Relaxed crystal structures

Zn3Ni36RhO40 (P-1), relaxed in HSE06:
{"group": "P-1", "cell": {"a": 8.877, "b": 8.92, "c": 10.693, "alpha": 70.84, "beta": 81.95, "gamma": 66.97}, "sites": [["Zn", "1a", 0, 0, 0], ["Zn", "2i", 0.2503, 0.2493, 0.2499], ["Ni", "2i", 0.0235, 0.5253, 0.6252], ["Ni", "2i", 0.0504, 0.0492, 0.2501], ["Ni", "2i", 0.0753, 0.5749, 0.8745], ["Ni", "2i", 0.0994, 0.1002, 0.5003], ["Ni", "2i", 0.1254, 0.6246, 0.1248], ["Ni", "2i", 0.1497, 0.1515, 0.7499], ["Ni", "2i", 0.1736, 0.676, 0.3751], ["Ni", "2i", 0.1999, 0.2004, 0.9999], ["Ni", "2i", 0.2259, 0.7279, 0.6256], ["Ni", "2i", 0.2745, 0.7756, 0.875], ["Ni", "2i", 0.3009, 0.2988, 0.4992], ["Ni", "2i", 0.3252, 0.8247, 0.1236], ["Ni", "2i", 0.349, 0.3507, 0.7511], ["Ni", "2i", 0.3749, 0.8752, 0.3765], ["Ni", "2i", 0.4003, 0.4003, 0.9995], ["Ni", "2i", 0.4235, 0.9309, 0.6269], ["Ni", "2i", 0.4508, 0.4471, 0.2495], ["Ni", "2i", 0.4753, 0.9763, 0.8753], ["Rh", "1h", 0.5, 0.5, 0.5], ["O", "2i", 0.0096, 0.2628, 0.3133], ["O", "2i", 0.0378, 0.7854, 0.9368], ["O", "2i", 0.063, 0.3134, 0.5621], ["O", "2i", 0.0887, 0.8356, 0.1886], ["O", "2i", 0.1117, 0.3631, 0.8125], ["O", "2i", 0.1379, 0.8875, 0.4376], ["O", "2i", 0.1622, 0.4134, 0.0611], ["O", "2i", 0.1846, 0.9408, 0.6888], ["O", "2i", 0.2123, 0.4647, 0.313], ["O", "2i", 0.2393, 0.9883, 0.9368], ["O", "2i", 0.2608, 0.513, 0.563], ["O", "2i", 0.2882, 0.0337, 0.1867], ["O", "2i", 0.3132, 0.563, 0.8124], ["O", "2i", 0.3355, 0.0875, 0.4381], ["O", "2i", 0.3623, 0.6124, 0.0628], ["O", "2i", 0.3872, 0.1412, 0.6879], ["O", "2i", 0.4127, 0.6621, 0.3115], ["O", "2i", 0.4369, 0.1884, 0.9376], ["O", "2i", 0.4592, 0.7305, 0.5685], ["O", "2i", 0.4897, 0.2361, 0.1848]]}

Zn3Ni36RhO40 (P-1), relaxed in r2SCANh:
{"group": "P-1", "cell": {"a": 8.849, "b": 8.889, "c": 10.66, "alpha": 70.86, "beta": 81.96, "gamma": 66.95}, "sites": [["Zn", "1a", 0, 0, 0], ["Zn", "2i", 0.2504, 0.2493, 0.2498], ["Ni", "2i", 0.0233, 0.5253, 0.6253], ["Ni", "2i", 0.0504, 0.0492, 0.2501], ["Ni", "2i", 0.0753, 0.5749, 0.8745], ["Ni", "2i", 0.0994, 0.1002, 0.5003], ["Ni", "2i", 0.1254, 0.6246, 0.1248], ["Ni", "2i", 0.1497, 0.1515, 0.7498], ["Ni", "2i", 0.1735, 0.6761, 0.3751], ["Ni", "2i", 0.1999, 0.2004, 1], ["Ni", "2i", 0.2258, 0.7279, 0.6256], ["Ni", "2i", 0.2745, 0.7756, 0.8749], ["Ni", "2i", 0.3007, 0.2988, 0.4993], ["Ni", "2i", 0.3251, 0.8248, 0.1234], ["Ni", "2i", 0.3489, 0.3507, 0.7513], ["Ni", "2i", 0.3749, 0.8753, 0.3763], ["Ni", "2i", 0.4003, 0.4003, 0.9995], ["Ni", "2i", 0.4235, 0.931, 0.6268], ["Ni", "2i", 0.4507, 0.4472, 0.2493], ["Ni", "2i", 0.4753, 0.9764, 0.8752], ["Rh", "1h", 0.5, 0.5, 0.5], ["O", "2i", 0.01, 0.2627, 0.3132], ["O", "2i", 0.0378, 0.7856, 0.9368], ["O", "2i", 0.063, 0.3133, 0.5621], ["O", "2i", 0.0885, 0.8358, 0.1884], ["O", "2i", 0.1116, 0.3631, 0.8126], ["O", "2i", 0.1379, 0.8875, 0.4376], ["O", "2i", 0.1623, 0.4134, 0.0612], ["O", "2i", 0.1846, 0.9407, 0.6888], ["O", "2i", 0.2124, 0.4646, 0.3129], ["O", "2i", 0.2392, 0.9884, 0.9367], ["O", "2i", 0.2598, 0.5132, 0.5632], ["O", "2i", 0.2882, 0.034, 0.1867], ["O", "2i", 0.3131, 0.563, 0.8123], ["O", "2i", 0.3356, 0.0876, 0.4379], ["O", "2i", 0.3623, 0.6124, 0.0627], ["O", "2i", 0.3871, 0.1414, 0.6879], ["O", "2i", 0.4123, 0.6627, 0.3107], ["O", "2i", 0.4369, 0.1883, 0.9378], ["O", "2i", 0.4592, 0.7303, 0.5684], ["O", "2i", 0.4896, 0.2361, 0.185]]}

CuZn3Ni36O40 (P-1), relaxed in HSE06:
{"group": "P-1", "cell": {"a": 8.867, "b": 8.901, "c": 10.659, "alpha": 82.17, "beta": 71.11, "gamma": 66.98}, "sites": [["Cu", "1a", 0, 0, 0], ["Zn", "1h", 0.5, 0.5, 0.5], ["Zn", "2i", 0.2505, 0.2493, 0.2498], ["Ni", "2i", 0.0248, 0.5214, 0.1257], ["Ni", "2i", 0.0501, 0.049, 0.2496], ["Ni", "2i", 0.0745, 0.5748, 0.3746], ["Ni", "2i", 0.0998, 0.0998, 0.5003], ["Ni", "2i", 0.125, 0.6257, 0.625], ["Ni", "2i", 0.1489, 0.1527, 0.7507], ["Ni", "2i", 0.1743, 0.6746, 0.8776], ["Ni", "2i", 0.1991, 0.2008, 0.9988], ["Ni", "2i", 0.2237, 0.7241, 0.1251], ["Ni", "2i", 0.2745, 0.7745, 0.375], ["Ni", "2i", 0.3002, 0.2998, 0.5], ["Ni", "2i", 0.3232, 0.8263, 0.6258], ["Ni", "2i", 0.3502, 0.3501, 0.7502], ["Ni", "2i", 0.3745, 0.8756, 0.8755], ["Ni", "2i", 0.4005, 0.3999, 0.9997], ["Ni", "2i", 0.4247, 0.9244, 0.1253], ["Ni", "2i", 0.4506, 0.4496, 0.2496], ["Ni", "2i", 0.4754, 0.9748, 0.3752], ["O", "2i", 0.0129, 0.749, 0.0665], ["O", "2i", 0.0358, 0.2861, 0.1868], ["O", "2i", 0.0619, 0.8126, 0.3125], ["O", "2i", 0.0865, 0.3372, 0.439], ["O", "2i", 0.1123, 0.8629, 0.5633], ["O", "2i", 0.1389, 0.3889, 0.686], ["O", "2i", 0.1578, 0.9162, 0.8179], ["O", "2i", 0.1901, 0.436, 0.9371], ["O", "2i", 0.2097, 0.9627, 0.0617], ["O", "2i", 0.2388, 0.4877, 0.1876], ["O", "2i", 0.2625, 0.0098, 0.3129], ["O", "2i", 0.2859, 0.5378, 0.4367], ["O", "2i", 0.3114, 0.0627, 0.5631], ["O", "2i", 0.3354, 0.5897, 0.6896], ["O", "2i", 0.3627, 0.1126, 0.8123], ["O", "2i", 0.3877, 0.638, 0.9377], ["O", "2i", 0.4143, 0.1608, 0.0607], ["O", "2i", 0.437, 0.6875, 0.1876], ["O", "2i", 0.4663, 0.2109, 0.3129], ["O", "2i", 0.4868, 0.7399, 0.4374]]}

CuZn3Ni36O40 (P-1), relaxed in r2SCANh:
{"group": "P-1", "cell": {"a": 8.844, "b": 8.868, "c": 10.626, "alpha": 82.15, "beta": 71.06, "gamma": 66.95}, "sites": [["Cu", "1a", 0, 0, 0], ["Zn", "1h", 0.5, 0.5, 0.5], ["Zn", "2i", 0.2506, 0.2493, 0.2497], ["Ni", "2i", 0.0249, 0.5217, 0.1256], ["Ni", "2i", 0.0507, 0.0489, 0.2494], ["Ni", "2i", 0.0745, 0.5748, 0.3746], ["Ni", "2i", 0.0997, 0.0999, 0.5003], ["Ni", "2i", 0.1249, 0.6257, 0.6251], ["Ni", "2i", 0.1488, 0.1525, 0.7507], ["Ni", "2i", 0.1743, 0.6746, 0.8776], ["Ni", "2i", 0.1993, 0.2004, 0.9991], ["Ni", "2i", 0.2241, 0.7245, 0.1251], ["Ni", "2i", 0.2746, 0.7745, 0.3751], ["Ni", "2i", 0.3003, 0.2998, 0.4999], ["Ni", "2i", 0.3229, 0.8264, 0.626], ["Ni", "2i", 0.35, 0.3502, 0.7501], ["Ni", "2i", 0.3744, 0.8757, 0.8759], ["Ni", "2i", 0.4004, 0.4, 0.9997], ["Ni", "2i", 0.4252, 0.9243, 0.1255], ["Ni", "2i", 0.4507, 0.4496, 0.2496], ["Ni", "2i", 0.4755, 0.9749, 0.3753], ["O", "2i", 0.0129, 0.7502, 0.0661], ["O", "2i", 0.0359, 0.2862, 0.1869], ["O", "2i", 0.0621, 0.8126, 0.3125], ["O", "2i", 0.0867, 0.3372, 0.4388], ["O", "2i", 0.1123, 0.8629, 0.5635], ["O", "2i", 0.1387, 0.3888, 0.6861], ["O", "2i", 0.1566, 0.9167, 0.8192], ["O", "2i", 0.1897, 0.4362, 0.9371], ["O", "2i", 0.2132, 0.9621, 0.0628], ["O", "2i", 0.2386, 0.4879, 0.1876], ["O", "2i", 0.2627, 0.01, 0.3133], ["O", "2i", 0.286, 0.5378, 0.4368], ["O", "2i", 0.3113, 0.0627, 0.5633], ["O", "2i", 0.3354, 0.5898, 0.6895], ["O", "2i", 0.3624, 0.1127, 0.8123], ["O", "2i", 0.3877, 0.638, 0.9378], ["O", "2i", 0.4139, 0.1614, 0.0611], ["O", "2i", 0.4375, 0.687, 0.1878], ["O", "2i", 0.4666, 0.2108, 0.3128], ["O", "2i", 0.4868, 0.7397, 0.4377]]}

Zn3Ni36FeO40 (P-1), relaxed in HSE06:
{"group": "P-1", "cell": {"a": 8.887, "b": 8.888, "c": 10.673, "alpha": 71.04, "beta": 82.05, "gamma": 66.99}, "sites": [["Zn", "1a", 0, 0, 0], ["Zn", "2i", 0.2501, 0.2499, 0.25], ["Ni", "2i", 0.0239, 0.5248, 0.6251], ["Ni", "2i", 0.0501, 0.0496, 0.2502], ["Ni", "2i", 0.0752, 0.5746, 0.8745], ["Ni", "2i", 0.0998, 0.0998, 0.5003], ["Ni", "2i", 0.1253, 0.6249, 0.125], ["Ni", "2i", 0.1501, 0.1502, 0.7498], ["Ni", "2i", 0.1738, 0.6755, 0.3761], ["Ni", "2i", 0.2, 0.2001, 0.9999], ["Ni", "2i", 0.225, 0.7256, 0.6252], ["Ni", "2i", 0.2746, 0.7748, 0.875], ["Ni", "2i", 0.2998, 0.2997, 0.5003], ["Ni", "2i", 0.3258, 0.8238, 0.1251], ["Ni", "2i", 0.3485, 0.3504, 0.7502], ["Ni", "2i", 0.375, 0.8757, 0.3754], ["Ni", "2i", 0.4002, 0.4002, 0.9995], ["Ni", "2i", 0.4244, 0.9262, 0.6257], ["Ni", "2i", 0.4505, 0.449, 0.25], ["Ni", "2i", 0.4752, 0.9755, 0.8753], ["Fe", "1h", 0.5, 0.5, 0.5], ["O", "2i", 0.0107, 0.2621, 0.313], ["O", "2i", 0.0379, 0.7855, 0.9368], ["O", "2i", 0.0634, 0.3115, 0.5625], ["O", "2i", 0.0884, 0.8358, 0.1892], ["O", "2i", 0.1119, 0.362, 0.813], ["O", "2i", 0.1378, 0.8878, 0.4375], ["O", "2i", 0.1623, 0.4137, 0.061], ["O", "2i", 0.1863, 0.9384, 0.688], ["O", "2i", 0.2129, 0.4646, 0.3131], ["O", "2i", 0.2397, 0.9874, 0.937], ["O", "2i", 0.2562, 0.5128, 0.5642], ["O", "2i", 0.2883, 0.0347, 0.1868], ["O", "2i", 0.3132, 0.5621, 0.8122], ["O", "2i", 0.3375, 0.0865, 0.4388], ["O", "2i", 0.3625, 0.612, 0.063], ["O", "2i", 0.3876, 0.1384, 0.6877], ["O", "2i", 0.413, 0.6622, 0.3132], ["O", "2i", 0.4368, 0.1884, 0.9373], ["O", "2i", 0.4614, 0.7181, 0.5641], ["O", "2i", 0.4898, 0.2373, 0.1862]]}

PbZn3Ni36O40 (P-1), relaxed in HSE06:
{"group": "P-1", "cell": {"a": 8.938, "b": 8.94, "c": 10.746, "alpha": 71.11, "beta": 82.03, "gamma": 67.03}, "sites": [["Pb", "1a", 0, 0, 0], ["Zn", "1h", 0.5, 0.5, 0.5], ["Zn", "2i", 0.2486, 0.2498, 0.2516], ["Ni", "2i", 0.0243, 0.5236, 0.6245], ["Ni", "2i", 0.0494, 0.0508, 0.2552], ["Ni", "2i", 0.0775, 0.5662, 0.8725], ["Ni", "2i", 0.0998, 0.1003, 0.5009], ["Ni", "2i", 0.128, 0.6196, 0.1274], ["Ni", "2i", 0.1537, 0.1513, 0.7452], ["Ni", "2i", 0.1773, 0.6696, 0.3831], ["Ni", "2i", 0.2024, 0.2022, 0], ["Ni", "2i", 0.2259, 0.724, 0.6263], ["Ni", "2i", 0.2801, 0.7701, 0.8729], ["Ni", "2i", 0.3015, 0.2986, 0.4999], ["Ni", "2i", 0.3299, 0.8206, 0.1271], ["Ni", "2i", 0.3506, 0.3484, 0.7498], ["Ni", "2i", 0.3738, 0.8742, 0.377], ["Ni", "2i", 0.4004, 0.4001, 0.9999], ["Ni", "2i", 0.4258, 0.925, 0.6254], ["Ni", "2i", 0.4491, 0.4509, 0.2509], ["Ni", "2i", 0.4844, 0.9742, 0.8727], ["O", "2i", 0.0099, 0.2637, 0.3156], ["O", "2i", 0.0429, 0.7633, 0.9299], ["O", "2i", 0.0655, 0.3128, 0.5602], ["O", "2i", 0.0963, 0.8195, 0.2094], ["O", "2i", 0.1119, 0.3581, 0.8124], ["O", "2i", 0.1378, 0.8883, 0.4405], ["O", "2i", 0.1652, 0.4117, 0.0624], ["O", "2i", 0.1875, 0.9373, 0.6886], ["O", "2i", 0.2129, 0.4619, 0.3147], ["O", "2i", 0.2609, 0.5099, 0.5659], ["O", "2i", 0.2648, 0.9853, 0.9303], ["O", "2i", 0.2837, 0.0346, 0.1878], ["O", "2i", 0.3164, 0.5593, 0.8114], ["O", "2i", 0.338, 0.0851, 0.4395], ["O", "2i", 0.3616, 0.613, 0.0626], ["O", "2i", 0.3904, 0.1378, 0.685], ["O", "2i", 0.4142, 0.6626, 0.3131], ["O", "2i", 0.4357, 0.1912, 0.9365], ["O", "2i", 0.4615, 0.7144, 0.5638], ["O", "2i", 0.4866, 0.2401, 0.1883]]}

Zn3Ni36VO40 (P-1), relaxed in HSE06:
{"group": "P-1", "cell": {"a": 8.883, "b": 8.884, "c": 10.681, "alpha": 71.11, "beta": 82.03, "gamma": 67.04}, "sites": [["Zn", "1a", 0, 0, 0], ["Zn", "2i", 0.2501, 0.2502, 0.2498], ["Ni", "2i", 0.0242, 0.5247, 0.625], ["Ni", "2i", 0.05, 0.0499, 0.25], ["Ni", "2i", 0.0753, 0.5744, 0.8745], ["Ni", "2i", 0.0999, 0.0999, 0.5003], ["Ni", "2i", 0.125, 0.6251, 0.1249], ["Ni", "2i", 0.1503, 0.1502, 0.7498], ["Ni", "2i", 0.1737, 0.6763, 0.3752], ["Ni", "2i", 0.1999, 0.2004, 0.9997], ["Ni", "2i", 0.2244, 0.7261, 0.6253], ["Ni", "2i", 0.2747, 0.7747, 0.8749], ["Ni", "2i", 0.3, 0.2998, 0.5002], ["Ni", "2i", 0.3252, 0.8249, 0.124], ["Ni", "2i", 0.3497, 0.3498, 0.7505], ["Ni", "2i", 0.3744, 0.8761, 0.3746], ["Ni", "2i", 0.4003, 0.4002, 0.9996], ["Ni", "2i", 0.4245, 0.926, 0.6257], ["Ni", "2i", 0.45, 0.4503, 0.2496], ["Ni", "2i", 0.4754, 0.9753, 0.8752], ["V", "1h", 0.5, 0.5, 0.5], ["O", "2i", 0.0108, 0.2624, 0.313], ["O", "2i", 0.038, 0.7854, 0.9368], ["O", "2i", 0.0637, 0.3118, 0.5623], ["O", "2i", 0.0875, 0.8364, 0.1887], ["O", "2i", 0.1122, 0.3622, 0.8126], ["O", "2i", 0.1373, 0.8883, 0.4374], ["O", "2i", 0.1622, 0.414, 0.0609], ["O", "2i", 0.1865, 0.9384, 0.6879], ["O", "2i", 0.2124, 0.4647, 0.3132], ["O", "2i", 0.2398, 0.9876, 0.9366], ["O", "2i", 0.2577, 0.5135, 0.5636], ["O", "2i", 0.2877, 0.036, 0.1864], ["O", "2i", 0.3133, 0.5619, 0.8121], ["O", "2i", 0.3377, 0.0866, 0.439], ["O", "2i", 0.3623, 0.612, 0.0624], ["O", "2i", 0.3879, 0.1381, 0.6875], ["O", "2i", 0.4107, 0.6661, 0.3092], ["O", "2i", 0.4366, 0.1881, 0.9378], ["O", "2i", 0.4609, 0.7169, 0.5636], ["O", "2i", 0.4897, 0.2375, 0.1866]]}

CdZn3Ni36O40 (P-1), relaxed in HSE06:
{"group": "P-1", "cell": {"a": 8.906, "b": 8.907, "c": 10.71, "alpha": 71.11, "beta": 82.03, "gamma": 67.01}, "sites": [["Cd", "1a", 0, 0, 0], ["Zn", "1h", 0.5, 0.5, 0.5], ["Zn", "2i", 0.2494, 0.2499, 0.2507], ["Ni", "2i", 0.0246, 0.5242, 0.6247], ["Ni", "2i", 0.0498, 0.0503, 0.2526], ["Ni", "2i", 0.0763, 0.5709, 0.8736], ["Ni", "2i", 0.0998, 0.1, 0.5006], ["Ni", "2i", 0.1264, 0.6223, 0.1262], ["Ni", "2i", 0.1519, 0.1508, 0.7475], ["Ni", "2i", 0.1757, 0.673, 0.3788], ["Ni", "2i", 0.2012, 0.2013, 0.9999], ["Ni", "2i", 0.2256, 0.7247, 0.6256], ["Ni", "2i", 0.2774, 0.7724, 0.8739], ["Ni", "2i", 0.3007, 0.2992, 0.5001], ["Ni", "2i", 0.3277, 0.8226, 0.1257], ["Ni", "2i", 0.3501, 0.3492, 0.7501], ["Ni", "2i", 0.3744, 0.8746, 0.3759], ["Ni", "2i", 0.4003, 0.4001, 0.9998], ["Ni", "2i", 0.4252, 0.9253, 0.6255], ["Ni", "2i", 0.4496, 0.4505, 0.2502], ["Ni", "2i", 0.4792, 0.9748, 0.8741], ["O", "2i", 0.0101, 0.2631, 0.3143], ["O", "2i", 0.0403, 0.7745, 0.9334], ["O", "2i", 0.0642, 0.3124, 0.5612], ["O", "2i", 0.092, 0.8278, 0.1991], ["O", "2i", 0.1122, 0.3604, 0.8124], ["O", "2i", 0.1378, 0.888, 0.4389], ["O", "2i", 0.1634, 0.413, 0.0615], ["O", "2i", 0.1871, 0.9377, 0.6881], ["O", "2i", 0.2125, 0.4633, 0.314], ["O", "2i", 0.2521, 0.9865, 0.9335], ["O", "2i", 0.2606, 0.5114, 0.5644], ["O", "2i", 0.2861, 0.0351, 0.1873], ["O", "2i", 0.3147, 0.5607, 0.8119], ["O", "2i", 0.3379, 0.0857, 0.4393], ["O", "2i", 0.362, 0.6125, 0.0625], ["O", "2i", 0.389, 0.1378, 0.6863], ["O", "2i", 0.4131, 0.6632, 0.312], ["O", "2i", 0.4363, 0.1893, 0.9372], ["O", "2i", 0.4619, 0.7145, 0.5635], ["O", "2i", 0.4881, 0.2386, 0.1874]]}

Zn3Ni36MnO40 (P-1), relaxed in HSE06:
{"group": "P-1", "cell": {"a": 8.887, "b": 8.888, "c": 10.687, "alpha": 71.11, "beta": 82.03, "gamma": 67.01}, "sites": [["Zn", "1a", 0, 0, 0], ["Zn", "2i", 0.2501, 0.2501, 0.2498], ["Ni", "2i", 0.024, 0.5248, 0.6251], ["Ni", "2i", 0.0501, 0.0497, 0.25], ["Ni", "2i", 0.0752, 0.5745, 0.8745], ["Ni", "2i", 0.0998, 0.0999, 0.5003], ["Ni", "2i", 0.1251, 0.6251, 0.1248], ["Ni", "2i", 0.1502, 0.1503, 0.7498], ["Ni", "2i", 0.1736, 0.6762, 0.3751], ["Ni", "2i", 0.1998, 0.2003, 0.9998], ["Ni", "2i", 0.2243, 0.7262, 0.6255], ["Ni", "2i", 0.2746, 0.7749, 0.8748], ["Ni", "2i", 0.2996, 0.2993, 0.5002], ["Ni", "2i", 0.3252, 0.825, 0.1238], ["Ni", "2i", 0.3492, 0.3496, 0.7511], ["Ni", "2i", 0.3745, 0.8762, 0.3745], ["Ni", "2i", 0.4002, 0.4001, 0.9996], ["Ni", "2i", 0.4244, 0.9262, 0.6257], ["Ni", "2i", 0.4501, 0.4501, 0.2489], ["Ni", "2i", 0.4753, 0.9754, 0.8752], ["Mn", "1h", 0.5, 0.5, 0.5], ["O", "2i", 0.0108, 0.2621, 0.313], ["O", "2i", 0.038, 0.7855, 0.9367], ["O", "2i", 0.0635, 0.3115, 0.5624], ["O", "2i", 0.0874, 0.8363, 0.1888], ["O", "2i", 0.112, 0.3622, 0.8129], ["O", "2i", 0.1378, 0.8878, 0.4374], ["O", "2i", 0.1621, 0.414, 0.0609], ["O", "2i", 0.1862, 0.9384, 0.6879], ["O", "2i", 0.2129, 0.4646, 0.3131], ["O", "2i", 0.2396, 0.9879, 0.9363], ["O", "2i", 0.256, 0.5131, 0.5642], ["O", "2i", 0.2878, 0.036, 0.1865], ["O", "2i", 0.3132, 0.5621, 0.8122], ["O", "2i", 0.3374, 0.0865, 0.4389], ["O", "2i", 0.3623, 0.612, 0.0622], ["O", "2i", 0.3878, 0.1386, 0.6875], ["O", "2i", 0.4105, 0.6669, 0.3076], ["O", "2i", 0.4364, 0.1879, 0.938], ["O", "2i", 0.4611, 0.7184, 0.5643], ["O", "2i", 0.4898, 0.2374, 0.1864]]}
